Relaxed point defects in CdZnSn2O6 (R3)

Each is one defect in a periodic cell, named by the atoms that it adds and removes. Nearby atoms may have rearranged, and its site needn't be the most stable one. Unless it was free, the lattice is the bulk crystal's, which may come from another functional.

Cd in place of one O atom (Cd7O35Sn12Zn6, charge +4), loosely relaxed in r2SCAN:
60
Lattice="-2.6996 7.7932 -4.8123 -5.3993 6.2345 4.8123 5.3993 6.2345 4.8123" pbc="T T T"
O -1.482 9.268 -3.663
O -2.041 6.135 -3.626
Sn -2.646 7.845 -2.712
O -1.03 7.822 -1.377
O -0.787 4.564 -1.302
O -3.54 9.206 -1.333
O -0.852 10.801 -1.037
Zn -2.806 10.908 -0.726
Zn -0.104 6.311 -0.556
Cd -2.725 7.788 0.441
Cd -0.043 3.163 0.5
Cd -5.365 12.508 0.455
O -4.3 10.65 1.031
O -1.503 6.053 1.144
O -2.127 12.439 1.06
Cd 0.027 12.501 1.115
O -2.1 3.013 1.182
O 0.693 7.628 1.21
O -1.665 9.527 1.2
O 1.18 10.714 1.216
O -4.438 14.415 1.165
O 0.968 14.4 1.201
O -1.519 15.398 1.256
O 1.101 4.856 1.497
Sn -2.698 4.695 2.099
Sn 0.065 9.328 2.203
Sn -5.408 9.371 2.167
Sn -2.696 10.891 2.22
Sn -2.706 14.06 2.158
Sn -0.006 6.273 2.622
Sn 2.747 10.931 2.616
Sn -5.37 15.577 2.608
Sn -0.004 15.616 2.649
Sn 2.611 4.588 2.904
O -1.041 4.708 3.439
O -0.906 10.948 3.443
O -3.547 12.506 3.449
O 1.914 12.611 3.442
O -3.41 6.15 3.472
O -0.782 7.952 3.542
O -3.64 9.426 3.452
O 1.679 9.425 3.544
O -1.039 13.992 3.524
O -3.512 15.513 3.486
O -0.84 17.313 3.452
O 1.809 6.252 3.641
Zn -2.643 7.78 4.291
Zn 0.166 12.53 4.317
Zn 2.72 7.86 4.411
Zn -2.643 17.205 4.376
Cd -2.642 11.019 4.894
Cd -2.74 14.212 5.209
Cd 0.083 9.315 5.37
O 0.809 11.3 6.034
O 0.508 13.87 6.012
O -1.743 15.92 6.016
O -1.955 9.504 6.332
Sn 0.149 12.547 7.576
O -0.835 14.156 8.292
O -0.945 11.097 8.443

Cd in place of one O atom (Cd7O35Sn12Zn6, charge -2), loosely relaxed in r2SCAN:
60
Lattice="-2.6996 7.7932 -4.8123 -5.3993 6.2345 4.8123 5.3993 6.2345 4.8123" pbc="T T T"
O -2.04 6.151 -3.584
O -1.532 9.148 -3.632
Sn -2.671 7.815 -2.668
O -3.5 9.253 -1.357
O -0.791 4.541 -1.301
O -0.999 7.756 -1.304
O -0.836 10.895 -1.243
Zn -2.723 10.942 -0.553
Zn -0.004 6.186 -0.393
Cd 0.006 3.098 0.474
Cd -2.597 7.875 0.496
Cd -5.382 12.441 0.474
Cd 0.029 12.464 0.594
O -4.244 10.647 1.086
O 0.998 14.369 1.134
O -2.083 3.03 1.157
O -1.604 6.085 1.214
O -4.687 7.666 1.213
O -1.68 9.692 1.21
O -2.076 12.351 1.167
O -1.556 15.4 1.2
O 0.791 4.963 1.267
O 0.433 7.731 1.275
O 1.149 10.704 1.313
O -4.408 14.207 1.279
Sn -2.728 4.703 2.136
Sn -5.383 9.315 2.153
Sn -2.632 14 2.228
Sn 2.651 4.545 2.338
Sn -0.024 9.388 2.335
Sn -2.737 10.87 2.475
Sn 0.051 15.625 2.533
Sn 2.761 10.936 2.645
Sn -5.355 15.489 2.618
Sn -0.044 6.251 2.663
O -0.841 13.996 3.33
O -3.587 12.461 3.417
O -0.808 17.262 3.44
O -1.081 4.681 3.507
O -3.583 6.117 3.498
O 4.535 7.93 3.478
O -3.72 9.349 3.457
O 1.708 9.371 3.535
O 1.993 12.613 3.498
O -3.472 15.524 3.471
O 1.75 6.102 3.636
O -0.862 7.92 3.595
O -0.922 10.872 3.556
O -3.687 18.685 3.736
Zn 2.672 7.759 4.327
Zn -2.584 17.216 4.347
Zn -2.741 7.784 4.367
Zn 0.3 12.684 4.35
Cd -2 12.209 5.176
Cd -0.047 9.323 5.426
Cd -2.943 14.487 5.452
O -2.114 9.039 5.998
O 0.898 11.222 5.953
O -1.644 16.12 5.969
Sn -0.071 12.425 7.448

Cd in place of one O atom (Cd7O35Sn12Zn6, charge +3, atomic moments summing to 0.7 μB), loosely relaxed in r2SCAN:
60
Lattice="-2.6996 7.7932 -4.8123 -5.3993 6.2345 4.8123 5.3993 6.2345 4.8123" pbc="T T T"
O -2.016 6.208 -3.466
O -1.568 9.11 -3.452
Sn -2.89 7.817 -2.676
O -0.759 4.677 -1.275
O -3.579 9.284 -1.347
O -0.8 11.02 -1.255
Zn -2.727 10.996 -0.655
Cd -0.478 7.014 -0.614
Cd -5.394 12.488 0.475
Cd 0.004 12.495 0.525
Cd -2.929 7.904 0.58
Cd -0.205 2.858 0.663
O -1.635 9.586 1.089
O -4.22 10.695 1.128
O -2.101 12.433 1.056
O -2.221 3.103 1.241
O -1.619 6.198 1.241
O 0.687 7.667 1.205
O 1.2 10.796 1.221
O -4.481 14.348 1.229
O 0.835 14.444 1.163
O -1.616 15.483 1.214
O 0.846 4.765 1.436
Sn -2.69 14.059 2.138
Sn -2.777 4.795 2.19
Sn -5.421 9.422 2.179
Sn 0.089 9.375 2.172
Sn 2.712 4.71 2.296
Sn -2.553 10.921 2.338
Sn -0.044 6.277 2.64
Sn -5.334 15.691 2.564
Sn -0.106 15.693 2.642
Sn 2.723 10.962 2.663
O -0.804 10.857 3.391
O -3.438 12.519 3.425
O -1.107 4.752 3.492
O 1.809 6.162 3.507
O -3.584 6.257 3.505
O -0.8 7.977 3.499
O 4.552 7.997 3.547
O 1.698 9.418 3.518
O -3.676 9.506 3.484
O -1.036 14.052 3.472
O -3.531 15.471 3.521
O -0.902 17.354 3.538
O 1.917 12.658 3.573
Zn 2.603 7.814 4.341
Zn -2.651 7.866 4.283
Zn -4.323 11.166 4.419
Zn -0.058 12.477 4.363
Zn -2.733 17.175 4.388
Cd -0.015 9.445 5.299
Cd -2.611 14.105 5.3
O -2.118 9.307 5.997
O 0.875 11.322 6.02
O 0.464 13.97 6.024
O -1.631 12.299 6.054
O -1.761 15.989 6.051
Sn -0.058 12.54 7.458
O -1.027 10.979 8.387

Cd in place of one Sn atom (Cd7O36Sn11Zn6, charge -2), loosely relaxed in r2SCAN:
60
Lattice="-2.6996 7.7932 -4.8123 -5.3993 6.2345 4.8123 5.3993 6.2345 4.8123" pbc="T T T"
O -1.614 9.12 -3.703
O -2.086 6.077 -3.645
Sn -2.662 7.787 -2.658
Cd -0.003 9.361 -1.949
O -0.86 4.526 -1.297
O -1.166 7.608 -1.262
O -3.534 9.251 -1.335
O -0.915 11.244 -1.25
Zn -0.015 6.201 -0.477
Zn -2.71 10.93 -0.489
Cd 0.024 3.102 0.526
Cd -2.694 7.783 0.464
Cd -5.381 12.506 0.521
Cd -0.016 12.474 0.482
O -4.392 14.318 1.119
O -2.078 3.003 1.199
O 0.915 5.012 1.181
O -1.578 6.04 1.224
O -4.765 7.677 1.207
O 0.595 7.696 1.19
O -1.769 9.664 1.193
O -4.27 10.722 1.2
O 1.132 10.706 1.196
O -2.085 12.369 1.246
O 0.95 14.312 1.193
O -1.531 15.406 1.187
Sn -2.701 4.672 2.194
Sn 2.685 4.66 2.161
Sn -5.389 9.342 2.198
Sn -0.019 9.353 2.181
Sn -2.725 14.062 2.183
Sn -0.008 6.253 2.605
Sn -2.708 10.912 2.604
Sn 2.696 10.904 2.593
Sn 0.014 15.564 2.592
O 1.869 6.21 3.437
O 1.806 12.539 3.442
O -1.027 4.692 3.488
O -3.548 6.113 3.49
O -0.846 7.912 3.484
O 4.556 7.888 3.482
O -3.727 9.356 3.487
O 1.662 9.368 3.499
O -0.848 10.803 3.482
O -3.552 12.561 3.499
O -0.971 13.994 3.464
O -0.785 17.24 3.502
O -3.313 15.453 3.572
Zn 2.697 7.811 4.341
Zn -0.006 12.451 4.331
Zn -2.663 17.159 4.325
Zn -2.706 7.791 4.563
Cd -0.036 9.335 5.326
Cd -2.706 14.03 5.294
O -2.103 9.317 5.923
O 0.942 11.199 6.015
O -1.558 12.301 6.015
O -1.742 15.868 6.047
Sn 0.002 12.467 7.415
O -1.012 10.915 8.292

Cd in place of one Sn atom (Cd7O36Sn11Zn6, charge -1, atomic moments summing to 0.9 μB), loosely relaxed in r2SCAN:
60
Lattice="-2.6996 7.7932 -4.8123 -5.3993 6.2345 4.8123 5.3993 6.2345 4.8123" pbc="T T T"
O -1.609 9.121 -3.716
O -2.092 6.087 -3.636
Sn -2.674 7.79 -2.657
Cd 0.001 9.363 -2.062
O -0.853 4.538 -1.302
O -1.14 7.649 -1.274
O -3.53 9.252 -1.333
O -0.898 11.186 -1.263
Zn -0.01 6.21 -0.476
Zn -2.719 10.92 -0.474
Cd 0.011 3.11 0.51
Cd -2.694 7.786 0.471
Cd -5.4 12.488 0.51
Cd -0.01 12.474 0.488
O -4.406 14.327 1.147
O -2.08 3.003 1.203
O 0.922 5.001 1.193
O -1.573 6.039 1.221
O -4.766 7.674 1.212
O 0.603 7.688 1.202
O -1.768 9.665 1.2
O -4.268 10.727 1.204
O 1.131 10.715 1.205
O -2.089 12.372 1.231
O 0.945 14.314 1.201
O -1.536 15.399 1.194
Sn -2.706 4.673 2.187
Sn 2.69 4.681 2.164
Sn -5.395 9.343 2.191
Sn -0.013 9.352 2.181
Sn -2.695 14.051 2.205
Sn -0.011 6.25 2.604
Sn -2.707 10.913 2.606
Sn 2.697 10.902 2.598
Sn 0.015 15.574 2.6
O -1.031 4.697 3.507
O -3.543 6.112 3.495
O 1.859 6.166 3.471
O -0.848 7.906 3.495
O 4.554 7.889 3.485
O -3.728 9.359 3.489
O 1.667 9.356 3.5
O -0.849 10.798 3.493
O -3.546 12.566 3.497
O 1.832 12.55 3.463
O -0.973 14.004 3.482
O -0.797 17.245 3.499
O -3.349 15.455 3.559
Zn 2.698 7.802 4.347
Zn 0.004 12.449 4.34
Zn -2.67 17.158 4.331
Zn -2.718 7.797 4.472
Cd -0.014 9.335 5.317
Cd -2.704 14.038 5.297
O -2.103 9.306 5.931
O 0.934 11.204 6.015
O -1.562 12.302 6.016
O -1.747 15.877 6.039
Sn 0.001 12.468 7.42
O -1.021 10.911 8.293

Zn in place of one O atom (Cd6O35Sn12Zn7, charge +2), relaxed in r2SCAN:
60
Lattice="-2.6996 7.7932 -4.8123 -5.3993 6.2345 4.8123 5.3993 6.2345 4.8123" pbc="T T T"
O -1.569 9.096 -3.589
O -2.011 6.181 -3.517
Sn -2.821 7.814 -2.692
O -0.859 11.05 -1.351
O -0.837 4.526 -1.301
O -3.539 9.232 -1.319
Zn -2.728 10.962 -0.572
Zn 0.251 5.849 -0.437
Zn -0.543 8.272 -0.123
Cd -0.002 3.027 0.509
Cd -0.008 12.442 0.463
Cd -5.378 12.454 0.455
Cd -2.972 7.748 0.552
O -4.224 10.657 1.144
O -2.065 3.031 1.24
O 0.893 4.956 1.23
O -1.522 6.163 1.169
O -1.609 9.483 1.187
O -2.088 12.304 1.156
O -4.446 14.314 1.173
O 0.865 14.352 1.171
O -1.56 15.404 1.194
O 0.705 7.777 1.287
O 1.136 10.754 1.286
Sn -2.694 4.729 2.138
Sn -2.687 14.001 2.139
Sn 2.679 4.692 2.184
Sn -5.429 9.358 2.179
Sn 0.083 9.418 2.408
Sn -2.678 10.865 2.524
Sn -5.367 15.609 2.518
Sn -0.001 6.265 2.641
Sn 2.725 10.959 2.626
Sn -0.041 15.627 2.613
O -3.536 6.176 3.443
O -1.054 4.727 3.472
O 1.852 6.144 3.484
O 4.561 7.909 3.522
O -3.717 9.349 3.45
O -0.895 10.821 3.534
O -3.49 12.53 3.461
O 1.891 12.635 3.518
O -1.025 14.025 3.466
O -3.478 15.488 3.453
O -0.84 17.305 3.484
O -0.774 7.914 3.574
O 1.742 9.439 3.614
Zn -2.666 7.8 4.272
Zn -2.685 17.126 4.331
Zn 2.689 7.792 4.36
Zn -0.067 12.463 4.353
Cd -2.609 14.064 5.275
Cd -0.004 9.373 5.468
O -2.127 9.254 5.977
O 0.937 11.275 5.991
O -1.591 12.276 6.034
O 0.438 13.913 5.992
O -1.769 15.959 6.008
Sn -0.034 12.47 7.447
O -1.023 10.892 8.318

Zn in place of one O atom (Cd6O35Sn12Zn7, charge +4), loosely relaxed in r2SCAN:
60
Lattice="-2.6996 7.7932 -4.8123 -5.3993 6.2345 4.8123 5.3993 6.2345 4.8123" pbc="T T T"
O -1.499 9.247 -3.663
O -2.07 6.116 -3.646
Sn -2.662 7.822 -2.707
O -1.032 7.807 -1.378
O -0.814 4.545 -1.325
O -3.536 9.21 -1.341
O -0.83 10.858 -1.11
Zn -2.775 10.897 -0.701
Zn -0.08 6.276 -0.582
Cd -2.724 7.785 0.437
Cd -5.378 12.492 0.441
Cd -0.059 3.139 0.491
Cd 0.013 12.515 0.921
O -1.494 6.038 1.114
O -4.315 10.658 1.059
O -2.138 12.436 1.073
O -2.108 3 1.164
O 0.668 7.659 1.209
O -1.691 9.568 1.199
O -4.447 14.383 1.182
O 0.967 14.392 1.186
O -1.527 15.391 1.238
O 1.189 4.919 1.299
O 1.116 10.728 1.258
Sn -2.685 4.686 2.084
Sn -5.443 9.36 2.145
Sn 0.023 9.325 2.224
Sn -2.702 14.058 2.168
Sn -2.715 10.917 2.262
Sn 0.006 6.265 2.573
Sn 2.711 10.922 2.608
Sn -5.385 15.57 2.598
Sn -0.002 15.602 2.633
Sn 2.638 4.602 2.735
O -0.994 4.682 3.386
O -0.825 17.304 3.444
O -3.402 6.13 3.471
O -0.796 7.915 3.529
O -3.658 9.413 3.475
O -3.508 12.467 3.522
O 1.894 12.603 3.452
O -1.041 13.997 3.517
O -3.527 15.525 3.471
O 1.822 6.213 3.584
O 1.649 9.419 3.552
O -1.049 10.887 3.611
Zn -2.632 7.748 4.3
Zn 0.111 12.489 4.275
Zn 2.698 7.849 4.395
Zn -2.632 17.185 4.363
Zn -2.784 10.719 4.796
Cd -2.756 14.145 5.197
Cd 0.076 9.328 5.373
O 0.836 11.3 6.027
O 0.515 13.875 6.003
O -1.792 15.898 5.998
O -2.011 9.49 6.179
Sn 0.163 12.544 7.555
O -0.85 14.137 8.276
O -0.95 11.068 8.369

Zn in place of one O atom (Cd6O35Sn12Zn7, charge +3, atomic moments summing to 0.7 μB), loosely relaxed in r2SCAN:
60
Lattice="-2.6996 7.7932 -4.8123 -5.3993 6.2345 4.8123 5.3993 6.2345 4.8123" pbc="T T T"
O -2.041 6.113 -3.599
O -1.503 9.241 -3.65
Sn -2.655 7.821 -2.689
O -1.022 7.839 -1.358
O -0.816 4.557 -1.306
O -3.515 9.241 -1.345
O -0.773 10.99 -1.197
Zn -2.707 10.93 -0.741
Zn -0.073 6.298 -0.551
Cd -2.737 7.795 0.449
Cd -5.373 12.501 0.445
Cd -0.072 3.126 0.51
Cd 0.012 12.51 0.777
O -1.531 6.048 1.139
O -1.667 9.597 1.124
O -4.322 10.656 1.062
O -2.139 12.447 1.07
O -2.13 3.003 1.174
O 0.675 7.647 1.201
O -4.871 7.654 1.208
O -4.443 14.385 1.2
O 0.966 14.382 1.208
O 1.094 4.903 1.273
O 1.127 10.742 1.264
O -1.537 15.388 1.262
Sn -2.717 4.69 2.104
Sn 0.029 9.323 2.196
Sn -5.433 9.365 2.172
Sn -2.702 10.908 2.232
Sn -2.705 14.048 2.205
Sn 2.739 4.736 2.58
Sn -0.008 6.255 2.576
Sn 2.71 10.924 2.627
Sn -5.376 15.611 2.604
Sn 0.003 15.597 2.644
O -1.025 4.687 3.405
O -3.467 6.135 3.468
O -0.823 7.917 3.497
O 4.562 7.918 3.501
O -3.638 9.43 3.467
O 1.646 9.407 3.547
O -1.028 10.867 3.549
O -3.505 12.448 3.508
O 1.897 12.607 3.477
O -1.03 13.995 3.532
O -3.535 15.476 3.521
O -0.832 17.289 3.464
O 1.793 6.205 3.607
Zn -2.662 7.746 4.311
Zn 0.096 12.47 4.277
Zn 2.691 7.842 4.398
Zn -2.64 17.122 4.396
Zn -2.787 10.787 4.781
Cd 0.064 9.307 5.34
Cd -2.657 14.007 5.302
O 0.83 11.278 6.011
O -1.796 15.876 6.029
O -2.021 9.44 6.105
Sn 0.081 12.514 7.519
O -0.927 11.009 8.458

Sn in place of one O atom (Cd6O35Sn13Zn6, charge +2), loosely relaxed in r2SCAN:
60
Lattice="-2.6996 7.7932 -4.8123 -5.3993 6.2345 4.8123 5.3993 6.2345 4.8123" pbc="T T T"
O -2.033 6.153 -3.526
O -1.489 9.083 -3.486
Sn -2.785 7.793 -2.626
O -0.852 11.187 -1.369
O -0.904 4.492 -1.258
O -3.538 9.253 -1.287
Zn -2.701 10.978 -0.612
Zn 0.353 5.656 -0.471
Sn -0.712 8.148 -0.325
Cd -3.111 7.517 0.55
Cd -5.366 12.52 0.532
Cd 0.034 12.464 0.459
Cd -0.006 2.938 0.593
O -1.613 9.467 1.112
O -2.061 12.288 1.146
O -1.479 15.393 1.131
O 0.859 4.932 1.245
O 0.646 7.759 1.192
O -4.276 10.685 1.198
O 1.129 10.709 1.232
O -4.373 14.387 1.15
O 0.928 14.355 1.188
O -2.071 3.036 1.267
O -1.58 6.089 1.298
Sn -2.622 14.015 2.089
Sn -2.713 4.695 2.234
Sn 2.672 4.772 2.161
Sn -5.457 9.368 2.227
Sn 0.061 9.406 2.362
Sn -2.697 10.859 2.489
Sn -5.172 15.78 2.535
Sn 2.68 10.939 2.625
Sn -0.017 15.614 2.625
Sn -0.036 6.247 2.663
O -3.231 15.591 3.35
O 1.841 6.222 3.428
O 1.721 12.547 3.449
O -3.49 12.557 3.435
O -0.996 13.995 3.436
O -3.566 6.186 3.507
O -0.788 7.927 3.541
O -3.734 9.38 3.489
O -0.939 10.776 3.495
O -0.792 17.289 3.541
O -1.055 4.731 3.563
O 4.558 7.91 3.576
O 1.694 9.418 3.596
Zn -2.668 7.813 4.298
Zn -0.152 12.406 4.329
Zn 2.69 7.807 4.372
Zn -2.622 17.201 4.376
Cd -2.614 14.118 5.21
Cd 0.061 9.37 5.448
O -2.08 9.358 5.925
O 0.941 11.291 6.034
O -1.594 12.322 5.993
O 0.37 13.94 6.031
O -1.783 15.948 6.043
Sn -0.044 12.489 7.469
O -1.035 10.919 8.308

Sn in place of one O atom (Cd6O35Sn13Zn6, charge +4), loosely relaxed in r2SCAN:
60
Lattice="-2.6996 7.7932 -4.8123 -5.3993 6.2345 4.8123 5.3993 6.2345 4.8123" pbc="T T T"
O -1.66 9.017 -3.697
O -2.131 6.102 -3.634
Sn -2.894 7.75 -2.771
O -0.82 4.557 -1.393
O -3.507 9.164 -1.347
O -0.838 10.916 -1.325
Zn -2.836 10.951 -0.578
Zn 0.142 5.888 -0.362
Sn -0.075 9.068 -0.051
Cd 0 3.062 0.434
Cd -5.423 12.427 0.423
Cd -2.832 7.736 0.459
Cd -0.044 12.448 0.498
O -1.457 6.133 1.133
O -4.203 10.666 1.107
O 0.795 14.341 1.142
O -2.035 2.981 1.232
O -4.847 7.666 1.166
O 0.91 10.532 1.208
O -2.102 12.298 1.198
O -4.426 14.208 1.187
O 0.922 4.947 1.265
O -1.605 15.401 1.262
O 0.747 7.843 1.429
O -1.613 9.447 1.379
Sn -2.651 4.704 2.082
Sn -5.419 9.354 2.1
Sn 2.699 4.715 2.227
Sn -2.693 13.982 2.204
Sn -5.408 15.63 2.157
Sn -2.721 10.913 2.58
Sn 2.725 10.898 2.58
Sn -0.038 15.605 2.626
Sn 0.019 6.235 2.662
Sn 0.022 9.382 2.743
O -3.512 6.123 3.435
O -3.76 9.374 3.442
O 1.88 12.572 3.435
O -0.815 17.3 3.448
O -1.058 4.709 3.453
O 1.859 6.12 3.532
O -3.559 12.573 3.534
O -1.048 14.042 3.522
O -3.628 15.565 3.467
O -0.951 10.884 3.635
O -0.784 7.806 3.709
O 1.783 9.475 3.692
Zn -2.714 7.809 3.935
Zn -2.607 17.166 4.292
Zn 2.733 7.794 4.366
Zn -0.02 12.494 4.388
Cd -2.571 13.973 5.353
Cd 0.013 9.401 5.732
O -2.155 9.365 5.854
O 0.979 11.288 5.977
O -1.804 15.931 5.953
O -1.538 12.254 6.069
Sn 0.001 12.471 7.444
O -1.012 10.874 8.318
O -0.829 14.155 8.279

Sn in place of one O atom (Cd6O35Sn13Zn6, charge +6), loosely relaxed in r2SCAN:
60
Lattice="-2.6996 7.7932 -4.8123 -5.3993 6.2345 4.8123 5.3993 6.2345 4.8123" pbc="T T T"
O -2.057 6.12 -3.626
Sn -2.653 7.832 -2.734
O -1.057 7.794 -1.383
O -3.545 9.191 -1.356
O -0.804 4.527 -1.306
O -0.843 10.799 -1.093
Zn -2.796 10.888 -0.891
Zn -0.169 6.284 -0.549
Cd -2.749 7.776 0.417
Cd -5.387 12.469 0.435
Cd -0.158 3.051 0.486
O -4.328 10.624 1.018
O -2.1 12.494 1.047
O 1.24 1.488 1.14
O -1.507 6.04 1.124
Cd 0.068 12.534 1.137
O -2.169 3.023 1.156
O 0.7 7.567 1.154
O -1.622 9.501 1.164
O 1.128 10.711 1.23
O -4.448 14.376 1.187
O 0.981 14.441 1.16
O -1.51 15.405 1.216
O 1.18 4.818 1.391
Sn -2.723 4.702 2.083
Sn 0.093 9.247 2.149
Sn -5.464 9.372 2.131
Sn -2.669 10.895 2.058
Sn -2.683 14.096 2.134
Sn -0.021 6.261 2.59
Sn 2.713 10.934 2.619
Sn -5.395 15.535 2.622
Sn -0.013 15.623 2.635
Sn 2.655 4.604 2.932
O -1.017 4.69 3.392
O 1.854 12.608 3.414
O -0.838 17.311 3.446
O -3.415 6.12 3.477
O -0.778 7.936 3.521
O -3.578 9.429 3.487
O 1.647 9.413 3.522
O -1.059 13.991 3.505
O -3.529 15.518 3.451
O 1.793 6.253 3.567
O -1.13 10.943 3.634
O -3.521 12.323 3.581
Zn -2.581 7.652 4.314
Zn 2.684 7.846 4.396
Zn 0.141 12.551 4.353
Zn -2.617 17.203 4.385
Sn -2.829 10.778 4.789
Cd -2.731 14.195 5.188
Cd 0.143 9.342 5.339
O 0.796 11.332 6.022
O 0.516 13.892 6.02
O -1.795 15.932 5.99
O -1.949 9.645 6.206
Sn 0.148 12.556 7.577
O -0.852 14.161 8.274
O -0.919 11.085 8.454

Sn in place of one O atom (Cd6O35Sn13Zn6, charge -2), loosely relaxed in r2SCAN:
60
Lattice="-2.6996 7.7932 -4.8123 -5.3993 6.2345 4.8123 5.3993 6.2345 4.8123" pbc="T T T"
Sn -2.638 7.799 -2.746
O -3.576 9.381 -1.355
O -0.843 11.181 -1.368
O -0.974 4.345 -1.25
Sn -0.729 7.645 -0.809
Zn 0.435 5.571 -0.565
Zn -2.653 10.94 -0.528
Cd -2.944 7.793 0.521
Cd 0.067 12.474 0.49
Cd -0.128 2.998 0.575
Cd -5.423 12.566 0.626
O 3.212 12.227 1.034
O -2.037 12.352 1.134
O -4.314 14.414 1.078
O -1.468 15.386 1.114
O -2.167 3.06 1.198
O 0.867 4.925 1.231
O -4.894 7.683 1.233
O -1.769 9.677 1.207
O 1.084 10.643 1.156
O 0.999 14.372 1.152
O -4.332 10.772 1.279
O -1.685 6.077 1.429
O 0.768 7.683 1.441
Sn -2.622 14.035 2.099
Sn 2.664 4.779 2.172
Sn -5.455 9.347 2.204
Sn -0.026 9.342 2.217
Sn -2.749 4.671 2.292
Sn -2.65 10.893 2.531
Sn -5.283 15.761 2.499
Sn 2.623 10.91 2.572
Sn 0.026 15.604 2.58
Sn -0.076 6.242 2.662
O -3.287 15.586 3.339
O 1.669 12.479 3.399
O -0.963 14.03 3.434
O 1.808 6.146 3.505
O -0.9 7.937 3.526
O 4.515 7.858 3.503
O -3.775 9.439 3.503
O 1.639 9.387 3.537
O -0.856 10.753 3.527
O -3.25 12.542 3.51
O -0.808 17.239 3.523
O -1.041 4.686 3.595
O -3.635 6.11 3.566
Zn -2.766 7.823 4.286
Zn 2.643 7.808 4.291
Zn -0.083 12.421 4.317
Zn -2.652 17.183 4.321
Cd -2.726 14.096 5.202
Cd 0.043 9.342 5.318
O -4.148 7.695 5.808
O -2.031 9.395 5.982
O -1.595 12.346 5.997
O -1.789 15.861 6.032
O 0.903 11.218 6.076
Sn -0.048 12.459 7.438
O -1.076 10.938 8.298

Sn in place of one O atom (Cd6O35Sn13Zn6, charge +3, atomic moments summing to 0.8 μB), loosely relaxed in r2SCAN:
60
Lattice="-2.6996 7.7932 -4.8123 -5.3993 6.2345 4.8123 5.3993 6.2345 4.8123" pbc="T T T"
O -2.021 6.198 -3.489
O -1.512 9.074 -3.459
Sn -2.85 7.813 -2.653
O -3.568 9.327 -1.354
O -0.8 11.004 -1.334
O -0.855 4.574 -1.232
Zn -2.695 11.026 -0.691
Sn -0.705 7.738 -0.2
Cd -3.251 7.905 0.481
Cd -5.391 12.453 0.477
Cd 0.047 12.477 0.489
Cd -0.092 2.892 0.652
O -2.074 12.293 1.03
O -1.561 9.378 1.106
O -4.241 10.608 1.141
O -2.139 3.124 1.248
O -1.556 6.316 1.234
O -4.408 14.295 1.179
O 0.875 14.425 1.166
O -1.552 15.428 1.159
O 0.843 4.859 1.346
O 0.745 7.717 1.263
O 1.163 10.755 1.251
Sn -2.63 13.988 2.089
Sn 2.687 4.678 2.221
Sn -2.739 4.82 2.154
Sn -5.484 9.401 2.26
Sn 0.125 9.399 2.34
Sn -2.608 10.828 2.365
Sn -5.235 15.648 2.523
Sn -0.077 15.701 2.612
Sn -0.004 6.269 2.705
Sn 2.708 10.993 2.661
O -0.886 10.793 3.436
O -3.339 12.495 3.398
O -0.991 14.03 3.425
O -1.1 4.761 3.481
O 1.849 6.13 3.507
O -3.566 6.271 3.457
O -3.745 9.504 3.527
O 1.786 12.625 3.515
O -3.396 15.478 3.451
O -0.878 17.373 3.496
O 4.554 7.932 3.604
O -0.757 7.951 3.568
O 1.734 9.437 3.599
Zn -2.659 7.879 4.263
Zn -4.641 11.527 4.313
Zn -0.133 12.413 4.329
Zn 2.658 7.799 4.362
Zn -2.691 17.151 4.376
Cd -2.528 14.103 5.244
Cd 0.037 9.419 5.425
O -2.093 9.275 5.945
O 0.904 11.346 5.994
O -1.637 12.262 6.032
O 0.262 13.96 6.041
O -1.787 15.998 6.057
Sn -0.078 12.496 7.474
O -1.034 10.909 8.34

Sn in place of one O atom (Cd6O35Sn13Zn6, charge +1, atomic moments summing to 0.8 μB), loosely relaxed in r2SCAN:
60
Lattice="-2.6996 7.7932 -4.8123 -5.3993 6.2345 4.8123 5.3993 6.2345 4.8123" pbc="T T T"
O -2.022 6.165 -3.491
O -1.485 9.119 -3.524
Sn -2.764 7.83 -2.583
O -0.852 11.203 -1.37
O -3.583 9.319 -1.282
O -0.913 4.406 -1.223
Zn 0.44 5.587 -0.572
Zn -2.68 10.991 -0.61
Sn -0.6 7.855 -0.46
Cd -5.369 12.511 0.527
Cd 0.053 12.503 0.463
Cd -0.046 2.941 0.598
Cd -3.077 7.723 0.553
O -1.637 9.475 1.124
O -2.053 12.278 1.096
O -1.479 15.375 1.114
O 0.839 4.95 1.225
O 0.664 7.781 1.246
O -4.296 10.689 1.221
O 1.146 10.74 1.222
O -4.374 14.374 1.167
O 0.957 14.38 1.207
O -2.111 3.067 1.253
O -1.671 6.187 1.375
Sn -2.614 13.991 2.083
Sn -2.743 4.719 2.241
Sn 2.654 4.776 2.152
Sn -5.458 9.347 2.23
Sn 0.058 9.416 2.316
Sn -2.658 10.814 2.455
Sn 2.675 10.957 2.648
Sn -0.031 15.633 2.614
Sn -5.188 15.796 2.565
Sn -0.063 6.271 2.655
O -3.218 15.583 3.347
O 1.821 6.22 3.422
O -3.338 12.499 3.434
O -0.979 14.001 3.43
O -1.058 4.731 3.544
O -3.607 6.161 3.547
O -3.727 9.357 3.482
O -0.901 10.783 3.488
O 1.735 12.559 3.505
O -0.815 17.299 3.542
O -0.799 7.949 3.558
O 4.536 7.885 3.56
O 1.69 9.419 3.579
Zn -2.696 7.793 4.327
Zn -0.123 12.413 4.343
Zn 2.668 7.809 4.359
Zn -2.639 17.194 4.397
Cd -2.619 14.121 5.201
Cd 0.044 9.349 5.406
O -2.081 9.359 5.943
O -1.607 12.33 6.001
O 0.383 13.917 6.037
O 0.904 11.262 6.052
O -1.787 15.951 6.051
Sn -0.061 12.465 7.475
O -1.054 10.91 8.319
